Relaxed surfaces of Bi2Si4O11 (P1)

Miller indices refer to the conventional cell with roughly a = 8.7 Å, b = 5.2 Å, c = 6.9 Å, alpha = 90.0°, beta = 100.0°, gamma = 90.0°. A slab's termination, or an adsorbate's site, needn't be the most stable one. Unless it was free, the lattice is the bulk crystal's, which may come from another functional.

A (100) slab (8 Bi, 44 O and 16 Si atoms), relaxed in r2SCAN with the first 34 atoms held:
68
Lattice="5.207 0 0 -0.1606 13.8656 0 0 0 31.4619" pbc="T T F"
O 0.046 6.197 11.622
O -0.035 13.129 11.622
Bi 3.514 2.071 11.972
O 4.951 3.575 11.982
Bi 3.433 9.004 11.972
O 4.87 10.508 11.982
Si 4.98 5.014 12.7
Si 4.9 11.947 12.7
O 3.571 5.372 13.429
O 3.491 12.305 13.429
O 2.513 2.938 13.624
O 2.433 9.871 13.624
O 0.96 5.115 13.797
O 0.88 12.048 13.797
Si 2.407 4.459 14.115
Si 2.327 11.392 14.115
O 2.608 4.506 15.731
O 2.527 11.439 15.731
O 2.297 0.085 16.652
O 2.217 7.017 16.652
Si 2.34 5.456 17.008
Si 2.259 12.389 17.008
Bi 1.178 1.672 17.462
Bi 1.098 8.605 17.462
O 0.951 4.909 17.684
O 0.87 11.841 17.684
O 3.54 5.172 18.065
O 3.459 12.105 18.065
O 0.003 0.294 18.569
Si 5.003 5.613 18.581
O -0.077 7.227 18.569
Si 4.923 12.546 18.581
O 2.469 2.07 18.959
O 2.389 9.003 18.959
O 2.331 1.043 7.532
O 2.625 4.329 7.707
O 2.818 7.096 7.998
Bi 1.319 2.754 8.419
Bi 1.763 8.846 8.508
Si 2.943 5.603 8.628
Si 2.911 0.485 8.942
O 4.168 13.574 9.116
O 4.456 5.408 9.23
O 0.361 7.799 9.624
O 1.625 13.362 9.609
O 2.927 1.994 9.709
O 1.832 5.539 9.861
Si 0.374 6.241 10.047
Si 0.349 0.004 10.196
O 2.652 9.633 10.158
O 0.362 1.582 10.418
O 5.139 5.069 20.114
O -0.132 12.267 20.139
Bi 3.471 0.813 20.328
O 4.807 2.438 20.525
O 4.734 9.699 20.532
Bi 3.284 8.233 20.689
Si 4.812 3.903 21.148
Si 4.743 11.125 21.31
O 3.272 11.556 21.819
O 3.405 4.251 21.942
O 2.364 1.742 22.045
Si 2.181 3.267 22.138
O 2.188 9.168 22.105
O 0.79 3.987 22.299
O 0.711 11.305 22.364
Si 2.185 10.683 22.795
O 2.536 10.752 24.3
